Relaxed structures from a DFT study of Bi on O's site in free-standing monolayer BiOCl

They can include metastable forms and reference structures, such as a clean host or a free molecule. Learned potentials proposed many of the starting structures, and made any amorphous part.

A slab (Bi51Cl50O49, charge +1), relaxed in HSE06:
150
Lattice="19.2772 0 0 0 19.2772 0 0 0 21" pbc="T T F"
Cl 4.071 18.64 7.518
Cl 15.203 18.645 7.521
Cl 19.275 19.035 7.687
Cl 3.791 3.962 7.949
Cl 15.486 3.959 7.948
Cl 0 4.251 7.911
Cl -0.001 15.233 7.941
Cl 7.734 3.867 7.954
Cl 11.544 3.867 7.954
Cl 7.735 7.739 8.042
Cl 11.543 7.739 8.042
Cl 7.733 11.555 8.043
Cl 11.545 11.555 8.043
Cl 3.875 15.222 7.971
Cl 15.401 15.223 7.971
Cl 7.735 15.352 7.993
Cl 11.541 15.352 7.993
Cl 7.754 19.255 7.951
Cl 11.522 19.254 7.951
Cl 3.915 7.806 8.063
Cl 15.362 7.806 8.063
Cl 0.001 7.856 8.095
Cl 0 11.507 8.072
Cl 3.863 11.527 8.053
Cl 15.414 11.527 8.053
Bi 2.508 1.503 8.682
Bi 16.774 1.501 8.684
Bi 1.974 17.172 9.222
Bi 17.303 17.17 9.222
Bi 5.939 2.012 9.313
Bi 13.339 2.011 9.313
Bi 5.824 17.304 9.311
Bi 13.453 17.303 9.311
Bi 9.639 1.915 9.353
Bi 9.639 5.809 9.424
Bi 5.822 5.868 9.424
Bi 13.457 5.867 9.424
Bi 1.959 13.414 9.391
Bi 17.318 13.414 9.391
Bi 5.82 13.458 9.418
Bi 9.638 13.488 9.423
Bi 13.457 13.458 9.418
Bi 9.638 17.333 9.381
Bi 1.978 5.929 9.53
Bi 17.302 5.928 9.53
Bi 1.955 9.653 9.485
Bi 5.807 9.662 9.463
Bi 9.639 9.663 9.455
Bi 13.471 9.661 9.462
Bi 17.324 9.652 9.484
Bi 0.003 2.511 9.769
O 2.012 19.209 10.266
O 17.267 19.208 10.27
O 3.848 1.929 10.391
O 15.429 1.926 10.39
O -0.001 17.262 10.514
O 3.866 17.278 10.522
O 15.411 17.278 10.522
O 5.777 19.267 10.5
O 13.499 19.267 10.5
O 9.638 0.004 10.611
O 7.713 1.925 10.593
O 11.564 1.925 10.592
O 5.812 3.849 10.576
O 13.466 3.848 10.576
O 9.639 3.85 10.645
O 1.929 15.366 10.612
O 17.348 15.366 10.612
O 7.732 17.333 10.64
O 11.544 17.333 10.64
O 7.721 5.791 10.685
O 11.557 5.791 10.685
O 3.971 5.885 10.708
O 15.307 5.884 10.708
O 9.639 7.709 10.702
O 5.853 7.755 10.714
O 13.425 7.754 10.714
O 3.909 9.669 10.743
O 7.744 9.664 10.741
O 11.534 9.664 10.74
O 15.368 9.668 10.743
O 1.946 11.559 10.742
O 5.813 11.579 10.733
O 9.639 11.582 10.721
O 13.464 11.579 10.732
O 17.332 11.558 10.742
O 0 13.442 10.666
O 3.875 13.473 10.68
O 7.73 13.497 10.702
O 11.547 13.497 10.701
O 15.402 13.473 10.679
O 5.799 15.376 10.662
O 9.638 15.416 10.672
O 13.477 15.376 10.662
O 1.96 4.203 10.82
O 17.32 4.2 10.816
O 0.001 5.973 10.768
O 1.979 7.787 10.82
O 17.299 7.787 10.819
O 0 9.655 10.754
Bi 3.854 0.031 11.682
Bi 15.421 0.03 11.683
Bi 3.818 3.883 11.84
Bi 15.465 3.881 11.839
Bi 0.001 15.303 11.847
Bi 19.274 18.996 11.775
Bi 7.715 3.87 11.911
Bi 11.565 3.87 11.911
Bi 3.908 15.4 11.855
Bi 7.724 15.417 11.929
Bi 11.553 15.417 11.929
Bi 15.368 15.399 11.855
Bi 7.7 19.247 11.869
Bi 11.576 19.246 11.869
Bi 7.735 7.734 11.981
Bi 11.543 7.733 11.981
Bi 15.356 7.749 12.032
Bi 3.923 7.75 12.033
Bi 0 11.584 11.998
Bi 3.884 11.576 11.986
Bi 7.731 11.581 11.986
Bi 11.546 11.581 11.986
Bi 15.394 11.575 11.986
Bi 0.001 7.844 12.052
Bi 0.004 4.209 12.165
Cl 1.866 1.909 13.036
Cl 17.411 1.907 13.036
Cl 5.738 1.838 13.173
Cl 13.539 1.838 13.172
Cl 9.638 1.891 13.243
Cl 5.728 17.407 13.22
Cl 13.549 17.406 13.22
Cl 1.747 17.576 13.199
Cl 17.53 17.576 13.201
Cl 5.843 5.746 13.321
Cl 9.639 5.703 13.322
Cl 13.434 5.745 13.32
Cl 1.894 13.555 13.331
Cl 5.766 13.562 13.348
Cl 13.512 13.562 13.348
Cl 17.383 13.555 13.331
Cl 9.638 17.419 13.293
Cl 9.639 9.646 13.387
Cl 1.954 9.704 13.411
Cl 5.832 9.663 13.396
Cl 13.445 9.663 13.395
Cl 17.322 9.704 13.411
Cl 9.639 13.554 13.363
Cl 2.079 5.902 13.482
Cl 17.196 5.898 13.48

A slab (Bi51Cl50O49, net moment 1 μB), relaxed in HSE06:
150
Lattice="19.2772 0 0 0 19.2772 0 0 0 21" pbc="T T F"
Cl 4.103 18.691 7.504
Cl 15.175 18.695 7.509
Cl 0.001 19.075 7.664
Cl -0.002 4.339 7.849
Cl 7.734 3.866 7.926
Cl 11.543 3.864 7.926
Cl 3.792 3.981 7.933
Cl 15.487 3.977 7.935
Cl 3.894 15.235 7.93
Cl 15.383 15.236 7.931
Cl -0.001 15.253 7.896
Cl 7.743 15.349 7.945
Cl 11.535 15.349 7.946
Cl 7.762 19.27 7.914
Cl 11.515 19.269 7.915
Cl 7.733 7.737 8.004
Cl 11.544 7.736 8.004
Cl 3.905 7.798 8.036
Cl 15.371 7.797 8.037
Cl 0 11.519 8.034
Cl 3.858 11.528 8.013
Cl 7.732 11.545 7.999
Cl 11.545 11.545 7.999
Cl 15.419 11.528 8.013
Cl 0 7.865 8.079
Bi 2.481 1.543 8.703
Bi 16.802 1.544 8.709
Bi 1.965 17.194 9.207
Bi 17.312 17.192 9.208
Bi 9.639 1.918 9.327
Bi 5.927 1.997 9.305
Bi 13.351 1.996 9.306
Bi 5.823 17.3 9.279
Bi 13.454 17.3 9.28
Bi 9.639 5.808 9.402
Bi 5.81 5.864 9.407
Bi 13.467 5.863 9.408
Bi 5.8 9.66 9.435
Bi 9.639 9.66 9.423
Bi 13.478 9.659 9.435
Bi 1.95 13.424 9.369
Bi 17.327 13.423 9.369
Bi 5.81 13.463 9.39
Bi 9.639 13.48 9.389
Bi 13.467 13.463 9.39
Bi 9.639 17.329 9.354
Bi 1.94 5.88 9.5
Bi 17.338 5.879 9.501
Bi 1.95 9.644 9.463
Bi 17.328 9.643 9.464
Bi 0.005 2.4 9.919
O 2.073 19.19 10.266
O 17.21 19.189 10.272
O 3.854 1.947 10.398
O 15.425 1.945 10.4
O 0.001 17.307 10.462
O 3.896 17.265 10.496
O 15.381 17.266 10.497
O 5.787 19.266 10.477
O 13.49 19.267 10.478
O 9.639 0.004 10.582
O 7.715 1.926 10.572
O 11.562 1.926 10.572
O 5.818 3.849 10.564
O 13.46 3.847 10.565
O 9.639 3.853 10.621
O 0 13.471 10.639
O 3.87 13.475 10.643
O 15.407 13.475 10.643
O 1.931 15.385 10.577
O 5.814 15.37 10.628
O 9.638 15.409 10.632
O 13.463 15.37 10.629
O 17.346 15.385 10.577
O 7.739 17.331 10.611
O 11.538 17.331 10.611
O 7.721 5.794 10.662
O 11.557 5.793 10.662
O 3.978 5.87 10.697
O 15.3 5.869 10.698
O 9.639 7.711 10.674
O 5.847 7.756 10.685
O 13.429 7.755 10.685
O 0 9.663 10.732
O 3.902 9.672 10.713
O 7.74 9.662 10.705
O 11.537 9.662 10.705
O 15.375 9.672 10.713
O 1.939 11.57 10.71
O 5.809 11.578 10.701
O 9.639 11.574 10.686
O 13.468 11.578 10.701
O 17.338 11.569 10.71
O 7.734 13.487 10.666
O 11.543 13.487 10.666
O 0 5.963 10.761
O 1.971 7.784 10.793
O 17.306 7.784 10.794
O 1.963 4.205 10.851
O 17.316 4.202 10.85
Bi 3.856 0 11.681
Bi 15.421 0 11.683
Bi 19.274 19.139 11.721
Bi 3.835 3.877 11.831
Bi 15.445 3.877 11.832
Bi 0.001 15.389 11.817
Bi 3.892 15.419 11.835
Bi 15.385 15.419 11.835
Bi 7.703 19.244 11.84
Bi 11.573 19.244 11.84
Bi 7.715 3.869 11.888
Bi 11.563 3.868 11.888
Bi 7.73 7.735 11.948
Bi 11.548 7.735 11.949
Bi 3.88 11.583 11.95
Bi 7.72 15.41 11.89
Bi 11.557 15.411 11.89
Bi 3.905 7.739 11.999
Bi 15.373 7.739 12
Bi 0 7.859 12.029
Bi 0 11.619 11.964
Bi 7.729 11.58 11.951
Bi 11.548 11.58 11.951
Bi 15.397 11.583 11.95
Bi 0.002 4.217 12.172
Cl 17.391 1.848 13.079
Cl 1.887 1.85 13.076
Cl 1.898 17.453 13.13
Cl 17.379 17.453 13.131
Cl 5.775 1.844 13.177
Cl 13.503 1.843 13.178
Cl 9.638 1.891 13.23
Cl 5.754 17.388 13.207
Cl 13.523 17.388 13.208
Cl 9.638 5.713 13.309
Cl 5.855 5.752 13.315
Cl 13.422 5.751 13.316
Cl 5.781 13.546 13.328
Cl 9.638 13.537 13.342
Cl 13.496 13.546 13.328
Cl 1.899 13.564 13.302
Cl 17.378 13.564 13.302
Cl 9.638 17.415 13.276
Cl 9.638 9.645 13.367
Cl 1.952 9.715 13.392
Cl 5.832 9.667 13.374
Cl 13.445 9.667 13.374
Cl 17.324 9.715 13.393
Cl 2.094 5.937 13.496
Cl 17.181 5.935 13.495

A slab (Bi51Cl50O49, charge -1), relaxed in r2SCAN+rVV10:
150
Lattice="19.2536 0 0 0 19.2536 0 0 0 21" pbc="T T F"
Cl 4.114 4.207 7.521
Cl 15.141 18.896 7.522
Cl 0.179 3.992 7.724
Cl 19.079 19.112 7.726
Cl 7.739 3.869 7.789
Cl 11.53 3.856 7.759
Cl 15.389 4.033 7.815
Cl 7.711 7.747 7.794
Cl 11.533 7.748 7.794
Cl 3.886 7.821 7.834
Cl 11.55 11.54 7.807
Cl 7.705 11.563 7.806
Cl 15.368 15.283 7.834
Cl 7.724 15.355 7.794
Cl 11.544 15.356 7.794
Cl 3.869 19.072 7.815
Cl 7.726 19.249 7.759
Cl 11.517 19.235 7.788
Cl 15.419 7.748 7.877
Cl 19.226 7.78 7.896
Cl 15.442 11.529 7.852
Cl 0 11.553 7.903
Cl 3.814 11.575 7.852
Cl 0.028 15.324 7.895
Cl 3.837 15.356 7.877
Bi 16.976 1.648 8.756
Bi 2.28 2.202 8.755
Bi 5.857 1.871 9.171
Bi 9.628 1.925 9.157
Bi 13.398 1.98 9.171
Bi 5.785 5.831 9.174
Bi 9.615 5.798 9.197
Bi 13.456 5.84 9.208
Bi 1.946 5.867 9.234
Bi 9.625 9.647 9.215
Bi 13.461 9.639 9.245
Bi 5.792 9.658 9.243
Bi 13.463 13.446 9.243
Bi 5.795 13.465 9.244
Bi 9.631 13.457 9.215
Bi 17.309 17.237 9.234
Bi 5.8 17.265 9.207
Bi 9.64 17.306 9.197
Bi 13.471 17.274 9.174
Bi 17.313 9.622 9.29
Bi 1.945 9.663 9.28
Bi 17.31 13.441 9.279
Bi 1.942 13.483 9.289
Bi 17.34 5.801 9.38
Bi 1.915 17.304 9.378
O 2.283 3.916 10.145
O 16.973 19.189 10.146
O 9.627 0.003 10.434
O 13.488 0.002 10.392
O 3.884 1.823 10.377
O 7.706 1.93 10.425
O 11.549 1.922 10.426
O 15.372 2.027 10.378
O 5.767 3.849 10.391
O 9.629 3.848 10.434
O 13.401 3.876 10.416
O 5.855 19.228 10.415
Bi 0.001 1.926 10.504
O 7.721 5.789 10.473
O 11.514 5.805 10.478
O 3.926 5.889 10.49
O 15.291 5.851 10.507
O 9.611 7.721 10.466
O 13.41 7.748 10.497
O 5.823 7.77 10.499
O 11.523 9.647 10.493
O 15.39 9.646 10.522
O 3.88 9.665 10.517
O 7.723 9.656 10.501
O 13.459 11.535 10.529
O 5.796 11.568 10.528
O 9.628 11.552 10.497
O 11.532 13.448 10.502
O 15.374 13.439 10.518
O 3.865 13.458 10.521
O 7.732 13.456 10.492
O 13.432 15.334 10.5
O 5.846 15.356 10.496
O 9.645 15.383 10.465
O 15.329 17.216 10.49
O 3.965 17.253 10.505
O 7.741 17.299 10.478
O 11.533 17.315 10.473
O 0.103 5.809 10.622
O 17.331 7.692 10.606
O 1.951 7.779 10.581
O 19.251 9.631 10.571
O 1.923 11.551 10.562
O 17.332 11.553 10.562
O 0.005 13.474 10.57
O 17.303 15.325 10.581
O 1.925 15.412 10.605
O 19.153 17.295 10.62
O 17.264 4.209 10.856
O 1.992 18.896 10.853
Bi 15.38 0.012 11.619
Bi 3.876 3.84 11.619
Bi 7.697 3.866 11.706
Bi 11.516 3.87 11.717
Bi 11.541 15.385 11.75
Bi 7.739 19.234 11.716
Bi 11.558 19.238 11.706
Bi 15.312 3.873 11.766
Bi 3.916 7.725 11.788
Bi 7.715 7.719 11.75
Bi 11.52 7.717 11.752
Bi 15.348 7.711 11.823
Bi 0.055 7.784 11.826
Bi 11.532 11.55 11.779
Bi 15.381 11.54 11.799
Bi 0.001 11.552 11.839
Bi 3.874 11.565 11.798
Bi 7.723 11.555 11.779
Bi 19.201 15.321 11.825
Bi 3.908 15.394 11.821
Bi 7.735 15.387 11.752
Bi 15.341 15.38 11.788
Bi 3.943 19.232 11.765
Bi 18.976 4.209 12.248
Bi 0.281 18.897 12.246
Cl 9.627 1.925 13.093
Cl 13.398 1.898 13.102
Cl 5.856 1.953 13.101
Cl 9.604 5.739 13.143
Cl 5.823 5.761 13.119
Cl 13.431 17.342 13.119
Cl 9.65 17.365 13.143
Cl 2.109 5.789 13.183
Cl 13.358 5.812 13.163
Cl 5.824 9.647 13.201
Cl 9.615 9.63 13.188
Cl 13.432 9.636 13.202
Cl 1.931 9.651 13.237
Cl 17.31 9.664 13.208
Cl 1.945 13.441 13.207
Cl 5.823 13.468 13.201
Cl 9.639 13.473 13.188
Cl 13.43 13.456 13.201
Cl 17.323 13.455 13.237
Cl 5.898 17.292 13.162
Cl 17.147 17.313 13.182
Cl 2.07 1.741 13.278
Cl 17.186 2.105 13.277
Cl 16.968 6.039 13.479
Cl 2.289 17.066 13.477

A slab (Bi51Cl50O49, charge -2, net moment 1 μB), relaxed in r2SCAN+rVV10:
150
Lattice="19.2536 0 0 0 19.2536 0 0 0 21" pbc="T T F"
Cl 3.961 4.674 7.271
Cl 19.246 4.327 7.806
Cl 15.127 18.927 7.838
Cl 18.911 19.031 7.822
Cl 11.514 3.844 8.035
Cl 15.366 4.043 8.028
Cl 3.923 18.973 8.015
Cl 7.703 3.847 8.07
Cl 11.527 7.74 8.06
Cl 7.714 7.753 8.054
Cl 15.389 7.773 8.103
Cl 19.221 7.9 8.088
Cl 3.897 7.973 8.054
Cl 11.554 11.542 8.093
Cl 3.855 11.628 8.139
Cl 7.729 11.577 8.101
Cl 15.418 11.557 8.118
Cl 7.76 15.342 8.107
Cl 15.352 15.299 8.11
Cl 11.544 15.358 8.089
Cl 7.753 19.198 8.075
Cl 11.502 19.234 8.081
Cl 0.01 11.61 8.159
Cl 0.033 15.334 8.167
Cl 3.874 15.337 8.169
Bi 2.694 2.439 8.323
Bi 17.07 1.676 9.065
Bi 1.987 5.944 9.338
Bi 13.421 1.953 9.441
Bi 5.804 5.865 9.433
Bi 5.776 1.789 9.527
Bi 9.6 1.916 9.467
Bi 9.623 5.783 9.472
Bi 13.477 5.827 9.463
Bi 17.38 5.788 9.499
Bi 9.641 9.643 9.514
Bi 13.484 9.637 9.522
Bi 1.944 9.709 9.545
Bi 5.797 9.685 9.526
Bi 9.654 13.454 9.538
Bi 13.482 13.452 9.542
Bi 9.652 17.297 9.526
Bi 13.481 17.28 9.471
Bi 17.343 17.265 9.491
Bi 17.334 9.643 9.551
Bi 1.946 13.505 9.596
Bi 5.81 13.469 9.579
Bi 17.33 13.468 9.575
Bi 5.842 17.227 9.56
Bi 1.997 17.313 9.681
O 2.548 3.926 9.986
Bi 0.458 1.937 10.257
O 17.094 19.221 10.486
O 15.382 1.997 10.649
O 5.727 3.873 10.619
O 13.487 0.012 10.684
O 11.556 1.927 10.706
O 9.618 3.85 10.722
O 13.437 3.868 10.681
O 0.127 5.801 10.744
O 7.698 5.792 10.722
O 11.528 5.788 10.738
O 15.324 5.829 10.741
O 3.899 5.966 10.673
O 9.62 7.703 10.746
O 5.836 7.77 10.745
O 9.629 0.008 10.757
O 7.689 1.916 10.763
O 13.435 7.732 10.758
O 17.349 7.707 10.809
O 1.94 7.82 10.795
O 11.542 9.63 10.782
O 15.401 9.647 10.789
O 3.89 9.687 10.79
O 7.739 9.656 10.796
O 19.247 9.666 10.824
O 9.654 11.538 10.806
O 13.473 11.53 10.816
O 5.812 11.575 10.847
O 17.332 11.572 10.842
O 7.764 13.444 10.821
O 11.558 13.442 10.819
O 15.382 13.449 10.81
O 3.878 13.473 10.844
O 13.444 15.349 10.794
O 9.675 15.37 10.794
O 3.997 17.207 10.822
O 7.78 17.273 10.829
O 11.548 17.324 10.795
O 15.339 17.253 10.77
O 19.184 17.31 10.831
O 5.876 19.146 10.772
O 4.044 1.76 10.908
O 17.296 4.069 10.871
O 1.935 11.575 10.861
O 0.01 13.493 10.858
O 5.878 15.337 10.855
O 1.943 15.421 10.9
O 17.308 15.35 10.858
O 2.09 18.851 11.178
Bi 3.832 3.796 11.752
Bi 15.416 0.017 11.897
Bi 15.379 3.875 11.949
Bi 7.677 3.859 11.986
Bi 11.542 3.863 11.982
Bi 0.054 7.74 12.032
Bi 3.883 7.713 12.022
Bi 7.713 7.711 12.02
Bi 11.551 7.699 12.019
Bi 15.404 7.689 12.049
Bi 11.584 19.252 12.004
Bi 7.743 11.54 12.089
Bi 11.561 11.535 12.077
Bi 15.399 11.541 12.078
Bi 0.002 11.563 12.118
Bi 3.876 11.56 12.101
Bi 7.766 15.367 12.1
Bi 11.574 15.385 12.062
Bi 15.375 15.404 12.073
Bi 19.218 15.395 12.113
Bi 7.76 19.231 12.055
Bi 19.066 4.047 12.199
Bi 3.899 15.392 12.154
Bi 3.972 19.229 12.17
Bi 0.219 19.109 12.297
Cl 17.355 1.983 13.345
Cl 13.442 1.929 13.388
Cl 9.637 1.961 13.398
Cl 9.595 5.726 13.416
Cl 2.012 5.815 13.369
Cl 5.779 5.764 13.357
Cl 13.405 5.784 13.421
Cl 13.449 17.36 13.432
Cl 2.021 1.755 13.547
Cl 5.912 1.994 13.488
Cl 1.915 9.643 13.506
Cl 5.833 9.625 13.488
Cl 9.637 9.593 13.487
Cl 13.456 9.603 13.483
Cl 17.317 9.643 13.48
Cl 1.939 13.439 13.516
Cl 5.843 13.441 13.535
Cl 9.678 13.444 13.523
Cl 13.457 13.449 13.51
Cl 17.319 13.468 13.527
Cl 5.937 17.226 13.541
Cl 17.17 17.294 13.46
Cl 9.687 17.367 13.482
Cl 17.092 5.964 13.593
Cl 2.096 17.05 13.729

A slab (Bi51Cl50O49, net moment 1 μB), relaxed in r2SCAN+rVV10:
150
Lattice="19.2536 0 0 0 19.2536 0 0 0 21" pbc="T T F"
Bi 3.658 2.378 7.156
Cl 3.878 4.924 7.48
Cl 3.876 18.95 8.293
Cl 0.038 3.841 8.446
Cl 7.681 3.853 8.446
Cl 11.555 0.007 8.495
Cl 11.564 3.859 8.481
Cl 15.394 3.888 8.503
Cl 7.697 7.739 8.474
Cl 11.555 7.713 8.493
Cl 15.402 7.719 8.493
Cl 0.001 7.762 8.476
Cl 3.854 7.933 8.505
Cl 11.552 11.547 8.514
Cl 3.85 11.586 8.529
Cl 7.713 11.565 8.513
Cl 15.401 11.551 8.521
Cl 19.244 11.575 8.523
Cl 3.88 15.331 8.52
Cl 7.721 15.379 8.507
Cl 11.545 15.391 8.509
Cl 15.368 15.376 8.508
Cl 19.235 15.356 8.502
Cl 7.708 19.247 8.467
Cl 15.356 19.222 8.503
Cl 19.242 19.214 8.462
Bi 1.954 1.99 9.754
Bi 1.907 5.891 9.828
Bi 5.823 5.859 9.833
Bi 5.823 1.886 9.864
Bi 9.661 1.923 9.852
Bi 13.543 1.921 9.87
Bi 9.649 5.786 9.86
Bi 13.49 5.773 9.865
Bi 17.298 5.808 9.861
Bi 9.633 9.642 9.897
Bi 13.477 9.635 9.9
Bi 1.93 9.694 9.9
Bi 5.776 9.68 9.896
Bi 17.331 9.656 9.906
Bi 1.918 13.499 9.935
Bi 5.776 13.484 9.925
Bi 9.632 13.476 9.911
Bi 13.474 13.48 9.913
Bi 17.326 13.486 9.924
Bi 1.892 17.298 9.897
Bi 5.797 17.27 9.892
Bi 9.639 17.321 9.894
Bi 13.48 17.324 9.886
Bi 17.301 17.3 9.888
Bi 17.466 1.893 9.988
O 3.852 1.904 11.048
O 1.984 3.906 10.984
O 5.745 3.861 11.019
O 9.628 0.013 11.135
O 13.485 0.011 11.15
O 7.706 1.93 11.11
O 11.559 1.934 11.125
O 9.625 3.86 11.114
O 13.493 3.855 11.139
O 17.321 3.914 11.135
O 0.019 5.798 11.104
O 3.862 5.815 11.055
O 7.693 5.794 11.103
O 11.554 5.777 11.13
O 15.403 5.798 11.136
O 1.921 7.736 11.135
O 5.787 7.731 11.131
O 9.629 7.696 11.143
O 17.332 7.706 11.149
O 3.882 17.293 11.138
O 19.223 17.329 11.13
O 1.962 19.158 11.126
O 5.781 19.234 11.105
O 17.239 19.173 11.138
O 15.44 1.933 11.164
O 13.481 7.707 11.158
O 7.718 9.638 11.171
O 11.552 9.623 11.166
O 15.403 9.627 11.172
O 3.854 9.663 11.176
O 19.242 9.654 11.176
O 9.635 11.547 11.178
O 13.475 11.544 11.18
O 1.922 11.58 11.204
O 5.783 11.57 11.203
O 17.321 11.561 11.188
O 3.854 13.485 11.192
O 7.726 13.473 11.189
O 11.549 13.467 11.186
O 15.389 13.473 11.185
O 19.237 13.495 11.194
O 1.919 15.409 11.197
O 5.806 15.386 11.186
O 9.638 15.405 11.167
O 13.454 15.391 11.171
O 17.305 15.406 11.183
O 7.721 17.321 11.162
O 11.55 17.34 11.165
O 15.359 17.296 11.169
Bi 19.251 0.172 12.291
Bi 3.859 3.867 12.303
Bi 19.25 3.903 12.34
Bi 11.553 0.016 12.403
Bi 11.557 3.847 12.39
Bi 15.405 3.845 12.406
Bi 7.7 3.859 12.362
Bi 3.863 7.72 12.388
Bi 7.715 7.717 12.41
Bi 11.558 7.695 12.414
Bi 15.395 7.709 12.414
Bi 19.251 7.741 12.414
Bi 11.555 11.549 12.444
Bi 15.394 11.56 12.447
Bi 7.718 15.4 12.448
Bi 11.556 15.407 12.436
Bi 3.821 19.237 12.366
Bi 7.701 19.248 12.402
Bi 15.391 19.236 12.428
Bi 3.854 11.578 12.464
Bi 7.716 11.558 12.45
Bi 19.244 11.59 12.459
Bi 3.845 15.423 12.46
Bi 15.389 15.409 12.454
Bi 19.233 15.475 12.454
Cl 1.922 1.938 13.706
Cl 5.772 1.966 13.724
Cl 1.912 5.721 13.733
Cl 5.751 5.754 13.74
Cl 9.595 1.962 13.769
Cl 13.465 1.956 13.798
Cl 17.34 1.958 13.808
Cl 9.596 5.75 13.776
Cl 17.428 5.719 13.781
Cl 13.476 5.773 13.798
Cl 1.927 9.598 13.816
Cl 5.774 9.593 13.815
Cl 9.626 9.595 13.823
Cl 13.478 9.6 13.822
Cl 17.337 9.603 13.825
Cl 1.925 13.489 13.839
Cl 5.795 13.48 13.844
Cl 9.636 13.471 13.839
Cl 13.462 13.462 13.839
Cl 17.315 13.475 13.836
Cl 1.973 17.301 13.814
Cl 5.798 17.346 13.8
Cl 13.454 17.338 13.823
Cl 17.286 17.309 13.809
Cl 9.62 17.369 13.811

A slab (Bi51Cl50O49, net moment 1 μB), relaxed in HSE06:
150
Lattice="19.2772 0 0 0 19.2772 0 0 0 21" pbc="T T F"
Bi 3.67 2.449 7.135
Cl 3.854 4.979 7.396
Cl 3.857 19.021 8.316
Cl 11.56 0.007 8.515
Cl 0.037 3.81 8.479
Cl 7.698 3.862 8.461
Cl 11.575 3.868 8.503
Cl 15.392 3.921 8.523
Cl 7.704 7.739 8.489
Cl 11.571 7.712 8.513
Cl 15.43 7.711 8.515
Cl 19.274 7.776 8.496
Cl 3.854 7.962 8.513
Cl 11.565 11.542 8.528
Cl 15.415 11.549 8.536
Cl 3.855 11.598 8.537
Cl 7.728 11.569 8.524
Cl 19.26 11.586 8.537
Cl 3.894 15.345 8.53
Cl 7.734 15.396 8.519
Cl 11.55 15.401 8.522
Cl 15.362 15.378 8.522
Cl 19.249 15.361 8.511
Cl 15.325 19.221 8.511
Cl 19.218 19.221 8.493
Cl 7.726 19.273 8.481
Bi 2.011 2.033 9.736
Bi 5.859 1.875 9.894
Bi 9.69 1.92 9.886
Bi 13.581 1.904 9.901
Bi 9.673 5.787 9.891
Bi 13.513 5.764 9.895
Bi 17.301 5.812 9.896
Bi 1.916 5.909 9.859
Bi 5.851 5.868 9.86
Bi 9.645 9.649 9.925
Bi 13.485 9.647 9.927
Bi 1.946 9.709 9.914
Bi 5.786 9.694 9.914
Bi 17.353 9.665 9.929
Bi 5.778 13.504 9.944
Bi 9.64 13.486 9.935
Bi 13.488 13.491 9.939
Bi 17.346 13.497 9.948
Bi 1.881 17.33 9.93
Bi 5.803 17.289 9.916
Bi 9.651 17.335 9.921
Bi 13.492 17.332 9.91
Bi 17.315 17.309 9.914
Bi 17.54 1.863 10.036
Bi 1.921 13.523 9.957
O 2.02 3.913 10.966
O 5.751 3.865 11.032
O 3.869 1.896 11.053
O 7.715 1.931 11.134
O 9.639 3.862 11.141
O 0.036 5.817 11.135
O 3.87 5.835 11.072
O 7.699 5.798 11.121
O 5.796 7.74 11.144
O 19.234 17.327 11.134
O 5.797 19.255 11.121
O 9.641 0.01 11.159
O 13.502 0.001 11.17
O 11.576 1.931 11.151
O 15.454 1.931 11.195
O 13.514 3.856 11.166
O 17.366 3.918 11.176
O 11.569 5.779 11.157
O 15.43 5.8 11.16
O 9.641 7.7 11.167
O 13.502 7.714 11.186
O 17.357 7.713 11.174
O 1.928 7.756 11.15
O 7.728 9.645 11.188
O 11.565 9.624 11.185
O 15.421 9.631 11.193
O 3.863 9.676 11.187
O 19.266 9.671 11.19
O 13.486 11.547 11.2
O 1.927 11.598 11.216
O 5.793 11.583 11.214
O 9.645 11.552 11.194
O 17.34 11.574 11.205
O 3.861 13.498 11.201
O 7.737 13.484 11.205
O 11.555 13.471 11.206
O 15.399 13.476 11.2
O 19.26 13.512 11.207
O 1.924 15.429 11.214
O 5.821 15.404 11.193
O 9.649 15.418 11.182
O 13.455 15.392 11.189
O 17.313 15.412 11.206
O 3.895 17.312 11.156
O 7.73 17.339 11.179
O 15.356 17.295 11.195
O 11.558 17.356 11.189
O 1.959 19.153 11.167
O 17.226 19.162 11.156
Bi 0 0.224 12.287
Bi 3.872 3.871 12.295
Bi 11.562 0.006 12.416
Bi 11.577 3.845 12.409
Bi 15.421 3.818 12.417
Bi 7.716 3.86 12.379
Bi 19.252 4.014 12.411
Bi 3.885 7.734 12.391
Bi 7.733 7.731 12.424
Bi 11.573 7.699 12.43
Bi 15.398 7.731 12.42
Bi 0.005 7.8 12.424
Bi 11.567 15.415 12.446
Bi 15.406 19.233 12.44
Bi 3.818 19.258 12.371
Bi 7.709 19.262 12.419
Bi 3.859 11.601 12.465
Bi 7.722 11.573 12.457
Bi 11.564 11.562 12.455
Bi 15.413 11.577 12.456
Bi 19.271 11.622 12.465
Bi 7.722 15.413 12.454
Bi 15.402 15.419 12.473
Bi 3.84 15.453 12.472
Bi 19.248 15.51 12.462
Cl 1.905 1.918 13.701
Cl 5.779 1.97 13.743
Cl 9.601 1.965 13.795
Cl 13.485 1.966 13.829
Cl 17.377 1.957 13.82
Cl 1.905 5.709 13.762
Cl 17.538 5.674 13.846
Cl 5.749 5.761 13.758
Cl 9.599 5.751 13.802
Cl 13.494 5.776 13.826
Cl 1.924 9.614 13.837
Cl 5.782 9.598 13.834
Cl 9.631 9.592 13.848
Cl 13.5 9.594 13.849
Cl 17.27 17.277 13.844
Cl 5.812 17.358 13.821
Cl 9.626 17.39 13.835
Cl 17.369 9.607 13.851
Cl 1.935 13.492 13.857
Cl 5.809 13.488 13.862
Cl 9.644 13.475 13.861
Cl 13.467 13.457 13.865
Cl 17.33 13.472 13.859
Cl 2.009 17.271 13.851
Cl 13.46 17.342 13.85
